Relaxed structures: amorphous Ge25As9Se66

A learned potential made each cell by melting and quenching, and DFT then relaxed it at 0 K.

A cell of the glass, with its volume free (As8Ge25Se65), relaxed in r2SCAN+rVV10:
98
Lattice="14.4058 0 0 0 14.4058 0 0 0 14.4058" pbc="T T T"
Se 5.788 2.664 0.037
Ge 0.738 4.276 0.038
Se 10.59 6.804 0.129
Se 6.432 10.316 0.195
Ge 0.401 10.544 0.172
Se 2.326 2.62 0.528
Ge 7.621 4.046 0.521
Se 12.887 9.433 1.011
Ge 8.501 10.679 1.417
Ge 4.218 3.656 1.502
Se 0.186 5.98 1.555
Se 4.083 6.029 1.558
As 6.359 6.91 1.726
Ge 12.542 2.605 1.79
Se 11.18 0.614 1.885
Se 1.239 11.882 1.926
Ge 7.305 14.011 1.972
Se 5.004 13.441 2.172
Se 11.126 4.354 2.597
Se 9.044 8.744 2.591
Se 7.661 5.084 2.661
Se 8.625 12.378 3.052
Se 7.795 1.556 3.244
Se 2.312 8.695 3.333
Se 14.313 2.554 3.39
Se 3.944 2.713 3.692
As 14.117 4.944 3.749
As 0.623 10.387 3.708
Se 12.47 12.542 4.421
Ge 5.771 1.492 4.506
Se 10.506 3.023 4.474
Se 5.745 8.987 4.508
Se 5.147 13.583 4.5
Se 1.967 5.123 4.694
Ge 8.22 9.24 4.933
Se 10.79 6.809 5.022
Se 8.44 6.776 5.333
Ge 1.782 7.418 5.258
Se 1.848 11.759 5.286
Se 5.413 5.594 5.615
Se 13.932 7.952 5.793
As 11.617 10.677 5.776
Ge 14.2 12.652 6.044
Ge 10.939 4.697 6.103
Ge 5.196 7.812 6.48
Se 9.614 11.675 6.608
Se 0.263 0.503 6.717
Se 9.189 0.712 6.712
Se 2.562 0.201 6.834
Se 6.092 1.996 6.815
Se 13.102 4.328 7.031
Se 2.972 8.182 7.18
Ge 4.92 4.036 7.341
As 10.884 13.546 7.519
Se 2.606 3.735 7.639
Se 13.124 11.227 7.628
Se 9.203 4.554 7.743
Ge 13.421 6.589 7.686
Se 11.38 7.659 8.275
Se 6.712 8.172 8.312
Ge 9.648 2.331 8.384
As 3.014 13.669 9.04
Se 11.853 1.844 9.18
Se 0.737 6.627 9.297
Se 5.926 4.383 9.496
Se 10.205 12.854 9.727
As 5.642 9.767 9.794
Se 0.723 13.659 9.775
Ge 2.824 2.997 9.886
Se 4.051 1.018 10.312
Se 1.592 9.967 10.295
Se 8.451 1.887 10.407
Se 0.541 2.701 10.501
Ge 10.439 0.596 10.648
Ge 11.301 7.089 10.563
Se 7.748 10.593 10.693
Se 4.043 4.779 10.907
Ge 0.037 4.99 10.859
Se 9.007 6.505 10.867
Se 12.13 5.001 11.316
Ge 1.328 12.051 11.386
Se 4.913 8.386 11.664
Se 11.959 9.004 11.777
Ge 3.063 9.778 12.146
Se 3.469 12.118 12.47
Se 1.457 5.678 12.634
Se 11.435 0.248 12.748
Ge 8.07 9.838 12.928
Se 13.956 12.039 12.934
Ge 8.87 7.467 13.027
Se 6.924 6.151 13.749
As 12.687 7.704 13.702
Se 9.561 3.368 13.766
Se 9.891 11.002 13.899
Se 13.343 2.802 13.952
Se 1.994 8.845 14.038
Se 7.895 14.232 14.093
Ge 9.895 1.075 14.327

A cell of the glass, with its volume free (As10Ge25Se67), relaxed in r2SCAN+rVV10:
102
Lattice="14.4376 0 0 0 14.4376 0 0 0 14.4376" pbc="T T T"
Ge 1.211 3.162 0.147
Se 3.349 4.209 0.095
As 6.967 7.005 0.225
Ge 6.923 14.152 0.211
Se 12.256 7.654 0.648
Se 0.739 10.542 0.779
Se 4.605 9.935 0.934
Se 11.758 11.716 0.935
Se 5.116 0.954 1.147
Ge 0.087 8.274 1.146
Se 14.15 4.672 1.19
Se 1.425 1.289 1.584
Se 6.288 5.127 1.616
Se 9.199 8.837 1.597
Se 8.242 12.943 1.736
Se 13.298 13.413 1.67
Se 10.446 4.702 1.761
Ge 8.285 4.479 2.72
As 11.35 8.474 2.714
As 1.414 5.402 2.76
Se 6.706 11.651 3.01
Se 8.225 2.136 3.256
As 14.296 2.12 3.28
Se 0.416 7.56 3.407
Ge 7.927 9.692 3.428
Ge 10.734 6.231 3.62
Se 3.514 11.536 3.837
Ge 13.597 13.077 4.042
Se 4.505 3.491 4.092
Se 6.145 8.297 4.307
Se 0.972 3.862 4.59
Se 8.551 5.943 4.554
Se 0.752 0.299 4.686
Ge 6.355 2.13 4.682
Se 14.217 10.859 4.743
Se 5.02 0.135 4.986
Se 9.677 10.134 4.991
Ge 4.704 9.98 5.145
Se 12.317 5.894 5.338
Se 11.636 13.455 5.312
Se 11.6 2.323 5.497
Ge 1.945 11.208 5.617
Se 8.465 13.793 6.218
Se 2.896 9.168 6.446
Ge 4.633 3.812 6.454
As 10.972 4.36 6.63
Ge 8.552 11.466 6.574
Se 6.877 3.077 6.797
Ge 6.162 13.64 6.822
As 12.669 0.62 6.864
Se 4.279 6.067 7.036
Se 6.115 11.126 6.959
Se 2.34 12.976 7.207
Se 8.571 7.667 7.319
Se 2.98 2.798 7.829
Se 0.419 5.938 7.907
Se 12.301 8.477 8.258
Ge 2.564 5.073 8.405
Se 10.955 0.177 8.517
Se 9.706 11.274 8.6
Ge 10.028 8.884 8.737
As 12.179 4.807 8.834
Se 5.491 14.392 8.915
Se 13.645 2.882 9.062
Se 2.719 11.746 9.149
Ge 7.547 7.113 9.403
Se 13.337 11.955 9.398
Se 5.445 8.194 9.63
Se 6.928 4.858 9.805
Se 0.848 0.297 10.05
Ge 11.727 1.839 10.014
Se 10.306 3.71 10.014
Se 1.084 8.876 10.072
Ge 13.301 9.677 10.08
Se 6.465 10.233 10.23
Ge 0.513 6.561 10.317
Ge 7.149 13.121 10.348
Se 8.386 0.728 10.603
As 0.897 12.401 10.625
Se 2.661 5.531 10.709
Se 9.364 7.89 10.789
Se 13.195 6.055 11.633
Se 3.698 1.549 11.667
Se 3.389 10.243 12.039
Ge 6.728 5.158 12.138
Se 10.097 12.017 12.182
As 1.491 0.79 12.302
Se 11.965 1.026 12.266
Se 12.385 9.437 12.29
Ge 9.857 14.384 12.269
Se 0.332 2.901 12.413
Se 7.297 9.831 12.403
Se 5.629 13.191 12.818
Se 6.736 2.955 12.959
Se 5.183 6.696 13.029
As 12.359 11.827 12.965
Se 8.668 5.995 13.236
Ge 5.339 10.801 13.277
Ge 4.58 2.38 13.694
Se 1.681 7.274 14.118
Ge 2.587 9.479 14.161
Se 9.042 0.811 14.349

A cell of the glass, with its volume free (As8Ge25Se65), relaxed in r2SCAN+rVV10:
98
Lattice="14.3393 0 0 0 14.3393 0 0 0 14.3393" pbc="T T T"
Se 12.642 6.192 0.056
Ge 3.203 9.663 0.051
Ge 4.177 6.72 0.26
Se 5.558 2.015 0.5
Se 12.341 10.849 0.653
Se 14.032 14.165 0.665
Ge 4.161 0.151 0.755
Se 8.596 3.351 0.97
Se 5.491 12.517 1.099
Se 5.07 8.735 1.208
Se 10.369 14.227 1.177
Se 8.654 10.617 1.385
Se 1.698 10.948 1.414
Ge 7.541 1.151 1.647
Se 3.934 4.736 1.575
Ge 10.571 11.93 1.811
Se 7.741 6.83 2.193
Se 2.646 0.405 2.591
Ge 8.238 4.637 2.871
Ge 2.426 5.302 3.309
Se 0.056 5.693 3.344
Se 5.952 13.106 3.338
Se 10.999 8.152 3.375
Se 2.725 10.83 3.495
Ge 10.683 0.181 3.55
Se 12.691 1.392 3.633
Ge 3.625 13.022 3.881
Se 3.08 7.448 4.024
Ge 8.717 7.934 4.073
Se 10.89 12.233 4.133
Se 10.203 4.567 4.263
Se 8.558 0.995 4.408
Se 6.606 3.914 4.506
Se 7.534 9.93 4.504
Se 2.653 3.432 4.808
Ge 0.924 7.233 4.966
Se 14.183 9.302 5.063
Ge 8.671 3.188 5.425
Ge 11.985 8.483 5.49
As 13.306 1.103 5.966
Se 3.129 13.65 6.127
Se 8.443 6.963 6.191
Se 13.101 3.475 6.485
Ge 1.058 4.022 6.473
Se 11.136 0.4 6.629
Se 5.046 8.276 6.608
As 7.348 9.05 6.77
Se 11.002 10.176 6.809
Se 11.959 6.702 7.092
Se 1.26 6.276 7.161
As 4.278 11.993 7.481
Se 9.235 3.48 7.733
Se 7.734 13.76 7.698
Se 5.656 2.29 7.876
Se 1.785 2.575 8.241
Se 2.528 10.506 8.26
As 3.706 3.883 8.518
Ge 11.711 8.619 8.471
Ge 4.317 8.961 8.742
Se 13.212 12.532 8.775
Se 9.127 12.31 8.879
Ge 11.16 13.87 8.985
Ge 7.294 3.616 9.084
Ge 6.066 0.199 9.237
Se 6.661 5.9 9.273
Se 4.036 13.372 9.446
Se 13.758 9.023 9.603
Se 6.202 10.008 9.726
Se 11.384 2.063 9.786
As 11.917 4.6 9.915
Se 9.864 8.755 9.936
Se 3.28 7.458 10.283
As 12.789 11.039 10.58
Se 3.81 3.737 10.878
Ge 4.918 5.838 10.917
Se 14.033 4.727 11.047
Se 7.877 2.652 11.194
Se 0.213 0.946 11.272
Se 6.351 0.875 11.462
Se 10.166 5.049 11.5
Ge 12.278 1.24 11.8
Ge 10.466 7.386 11.78
As 5.861 9.646 12.1
Se 0.298 11.442 12.127
Se 11.277 13.428 12.216
Se 7.427 11.428 12.421
Se 3.879 10.977 12.512
Se 12.693 7.718 12.63
Se 3.002 14.287 13.041
Se 5.848 5.854 13.097
Ge 13.468 4.21 13.269
Se 8.721 7.989 13.288
As 9.318 10.307 13.405
Ge 0.987 1.095 13.479
Ge 13.109 12.572 13.549
Se 11.762 2.6 13.641
Se 2.156 7.57 13.767
Se 1.141 3.353 14.28

A cell of the glass, with its volume free (As10Ge25Se67), relaxed in r2SCAN+rVV10:
102
Lattice="14.6211 0 0 0 14.6211 0 0 0 14.6211" pbc="T T T"
Ge 12.991 6.3 0.178
Ge 2.315 12.362 0.167
Se 10.899 7.382 0.437
Se 3.732 14.201 0.52
Ge 9.299 13.173 0.728
Ge 0.293 3.288 1.079
Se 5.746 3.667 1.233
Se 9.659 3.669 1.312
Se 7.697 7.12 1.358
Se 2.294 4.644 1.617
Se 3.733 7.722 1.653
Ge 4.205 10.064 1.771
Se 10.718 0.263 1.975
Ge 7.702 4.833 1.973
Se 7.932 11.668 1.979
Se 0.172 1.333 2.248
Se 13.309 4.894 2.291
Se 2.231 11.202 2.268
As 8.951 1.801 2.73
Ge 5.85 7.658 2.754
Se 11.545 11.359 3.013
Ge 0.874 5.5 3.279
Se 5.738 9.888 3.598
Se 1.047 7.789 3.798
Ge 9.305 11.184 3.831
Ge 11.208 13.486 3.988
As 5.606 0.751 4.225
Se 11.778 7.385 4.209
Se 3.295 1.335 4.281
As 12.393 2.141 4.318
Se 7.622 4.829 4.376
As 3.565 3.706 4.493
Se 5.061 12.977 4.562
Se 5.747 6.25 4.654
Se 9.968 2.358 4.813
Se 8.537 9.235 4.921
Se 12.973 14.489 5.082
Se 1.29 4.144 5.2
Ge 13.827 7.882 5.307
Se 9.268 13.11 5.262
Se 13.757 10.212 5.683
Ge 10.549 8.454 5.928
Se 6.793 1.131 6.349
Se 13.095 3.132 6.364
Se 1.979 11.707 6.358
Se 5.795 12.367 6.681
Se 4.023 4.101 6.96
Se 11.776 10.229 6.97
Se 1.126 0.884 7.191
Se 13.683 6.611 7.289
Ge 5.942 2.928 7.542
Se 9.789 6.91 7.567
Ge 3.634 12.843 7.607
As 11.024 3.131 7.717
Se 3.373 0.565 7.755
Se 10.354 0.824 7.88
Se 2.541 8.191 8.142
Se 7.881 3.998 8.436
Ge 1.897 10.463 8.395
Ge 0.304 7.831 8.903
Se 14.373 14.505 8.888
Se 9.055 9.76 9.276
As 10.866 8.132 9.402
Se 14.39 10.139 9.361
Se 3.211 11.914 9.744
Se 12.19 3.116 9.837
Se 5.026 6.169 9.792
Se 1.509 3.284 9.999
Ge 11.134 0.966 10.118
Se 5.495 2.211 10.068
Ge 6.481 4.436 10.342
Ge 0.55 1.191 10.703
Se 14.423 6.476 10.726
Se 5.385 9.723 10.76
Se 12.226 13.687 10.84
Se 7.881 12.65 10.98
Se 10.191 6.547 11.139
Ge 3.329 2.412 11.193
As 9.673 11.05 11.237
As 6.31 7.578 11.405
Se 9.423 1.663 11.635
Se 2.554 0.238 11.677
Se 12.415 9.584 12.131
Ge 0.091 8.492 12.158
Se 13.628 1.55 12.513
Se 7.458 4.694 12.509
Ge 8.957 14.158 12.472
Ge 10.65 8.211 12.817
Ge 4.369 9.66 12.904
Se 3.813 3.808 13.048
Se 8.723 9.604 13.005
Se 2.237 10.702 13.017
As 0.026 3.647 13.216
Se 12.438 4.574 13.313
Se 4.824 7.362 13.282
As 6.03 2.965 13.543
Se 10.84 13.06 13.482
Se 0.276 13.366 14.278
Se 7.58 14.51 14.401
Se 0.298 7.477 14.456
Ge 1.613 0.811 14.582
Se 5.535 10.872 14.588

A cell of the glass, with its volume free (As8Ge25Se65), relaxed in r2SCAN+rVV10:
98
Lattice="14.4807 0 0 0 14.4807 0 0 0 14.4807" pbc="T T T"
Se 0.832 2.748 0.108
Ge 4.323 6.963 0.174
Se 7.745 2.423 0.717
As 8.61 5.28 0.708
Se 9.358 7.634 0.663
Se 10.459 13.055 0.695
Se 5.609 8.815 0.838
Se 14.119 8.073 0.942
Se 9.716 10.84 0.9
As 10.179 2.19 1.028
Ge 0.493 10.31 0.972
Se 10.71 4.462 1.604
Se 2.103 13.819 1.732
Se 2.997 5.989 1.89
Se 13.58 11.968 1.902
Se 4.574 2.34 2.04
Ge 7.447 7.904 2.038
Ge 1.473 7.705 2.405
Se 2.351 9.926 2.404
Ge 6.741 1.565 2.69
Se 7.179 5.644 2.674
Ge 9.423 13.754 2.703
Se 7.051 13.693 2.804
Ge 3.349 0.728 3.192
Se 10.327 1.38 3.271
Ge 9.886 10.295 3.256
Se 11.705 8.87 3.792
Se 7.74 9.452 3.829
As 13.848 11.646 4.295
Se 1.595 1.928 4.433
Se 0.633 6.835 4.463
Se 10.129 12.315 4.456
Se 7.071 2.609 4.813
Se 4.203 8.494 4.769
Se 4.436 13.864 4.8
Se 13.008 13.896 4.777
Se 1.663 12.32 4.9
Se 4.145 4.763 4.971
Se 12.9 2.639 5.395
Ge 2.801 6.678 5.422
Ge 0.674 14.334 5.614
Ge 5.779 0.997 6.009
Ge 2.878 3.202 6.197
Se 11.704 5.372 6.157
Ge 11.451 8.823 6.183
As 10.853 3.178 6.604
Se 10.094 7.018 6.896
Se 6.187 12.166 7.097
Ge 4.358 8.658 7.164
Se 7.35 14.182 7.245
Se 13.552 8.687 7.326
Se 10.625 10.765 7.314
Se 1.232 4.213 7.496
Se 4.308 1.963 7.593
Ge 13.952 2.501 7.604
Se 6.628 8.098 7.597
Se 2.754 7.014 7.766
Se 0.723 0.41 7.864
Se 7.948 4.713 7.938
Se 3.295 10.44 8.269
As 5.982 5.994 8.572
Se 11.667 2.404 8.81
Ge 12.223 9.912 8.888
Ge 5.015 11.796 9.165
Se 9.305 1.587 9.444
Ge 8.322 3.598 10.014
Se 13.451 5.001 10.032
Se 13.334 11.657 10.083
Se 3.584 13.441 10.094
Se 10.993 8.372 10.246
Se 6.298 10.417 10.591
Se 0.403 8.441 10.663
Se 6.433 6.728 10.834
Se 6.192 2.937 10.896
Se 2.97 4.724 10.866
Se 9.898 11.897 11.35
Se 7.037 14.232 11.448
Se 9.548 5.059 11.509
Ge 11.837 4.426 11.7
Ge 5.197 4.921 11.69
Ge 14.343 6.386 11.758
Ge 13.957 10.229 11.903
Ge 7.582 11.967 11.858
As 10.2 9.613 12.103
Ge 4.787 13.85 12.111
As 0.032 2.217 12.315
Se 12.112 2.182 12.461
Se 0.324 14.303 12.723
As 1.976 5.624 12.868
Se 2.985 7.82 12.915
Se 3.939 1.369 13.05
Se 12.581 6.025 13.329
Se 1.198 11.146 13.301
Se 12.195 10.007 13.439
Se 4.63 11.962 13.568
Se 5.462 4.946 14.045
Ge 1.962 0.697 14.23
Se 6.894 11.798 14.151

A cell of the glass, with its volume free (As10Ge25Se67), relaxed in r2SCAN+rVV10:
102
Lattice="14.5877 0 0 0 14.5877 0 0 0 14.5877" pbc="T T T"
Se 5.704 9.542 0.006
Se 2.357 11.712 0.119
Se 5.841 6.245 0.185
Ge 11.681 12.957 0.443
Se 10.903 10.687 0.453
Ge 10.482 6.587 0.775
Ge 4.606 11.507 0.81
Se 14.492 2.739 1.008
Se 14.222 9.204 1.041
Se 8.935 4.694 1.192
As 5.301 3.153 1.388
Se 3.148 8.13 1.547
Ge 13.504 4.782 1.735
Ge 12.143 9.573 2.122
As 1.13 12.324 2.1
Se 5.669 0.916 2.236
As 6.654 5.605 2.362
Se 12.109 14.213 2.415
Se 3.265 3.553 2.596
Ge 1.018 8.07 2.594
Se 1.952 14.516 2.556
Se 10.875 7.673 2.831
Se 11.735 3.896 3.048
Se 8.761 12.154 3.004
Se 4.202 6.733 3.243
Se 4.804 11.269 3.156
Se 7.593 7.897 3.314
Se 0.24 5.972 3.369
Se 9.237 1.638 3.483
Ge 10.076 14.026 3.66
Ge 2.479 11.157 3.82
Ge 6.969 1.39 4.137
Se 12.429 10.729 4.137
As 3.697 14.109 4.249
Se 5.662 7.908 4.651
Se 1.439 9.177 4.677
Ge 10.151 11.239 4.729
Ge 4.091 3.293 4.824
Se 6.446 3.53 5.035
Se 0.214 1.633 5.171
As 12.356 1.698 5.344
As 12.714 4.18 5.262
Se 6.72 14.129 5.623
Se 2.497 12.549 5.715
Se 3.254 1.318 5.835
Se 10.578 13.279 5.893
Se 9.226 9.541 6.081
Se 3.017 4.94 6.166
Se 10.904 5.237 6.533
Se 12.963 8.58 7.208
Se 8.849 2.444 7.421
Ge 14.568 2.069 7.505
Ge 7.189 0.73 7.598
Se 12.434 1.046 7.685
Se 14.256 4.39 8.042
Ge 4.255 5.411 8.123
Se 6.634 5.739 8.087
As 9.67 10.824 8.099
Se 5.423 2.056 8.539
As 11.863 4.187 8.501
Se 7.348 11.403 8.462
Se 3.146 7.467 8.605
As 0.154 9.547 8.579
Se 14.257 11.959 8.566
Se 1.678 1.122 8.841
Ge 7.23 3.554 8.821
Ge 11.93 8.073 9.269
Ge 7.612 13.615 9.303
Se 9.679 8.836 9.497
Se 9.785 14.14 10.009
Se 3.692 4.216 10.11
Se 11.662 5.897 10.168
Se 0.748 12.205 10.633
Se 13.69 8.915 10.651
Ge 3.311 6.461 10.776
Se 12.913 0.536 10.913
Ge 0.595 1.319 10.946
Se 8.444 3.227 10.883
Se 6.062 14.254 10.989
Se 4.354 11.156 11.419
Se 11.692 11.35 11.493
Se 0.241 3.559 11.659
Se 5.356 7.298 11.67
Ge 13.382 12.965 11.799
Ge 9.843 12.759 11.944
Se 9.03 6.167 12.242
Se 8.2 11.07 12.229
As 1.355 6.675 12.268
Se 2.015 0.103 12.412
Ge 6.193 12.334 12.356
Se 6.863 3.081 12.635
Ge 4.35 9.167 12.687
Se 1.961 8.876 12.953
Se 3.14 1.852 13.604
Ge 7.577 5.054 13.736
Ge 1.311 3.366 13.774
Se 9.403 7.958 13.752
Se 10.039 14.19 13.83
Se 13.854 13.26 14.111
Se 2.216 5.509 14.207
Se 12.496 5.775 14.398
Se 5.872 13.311 14.498
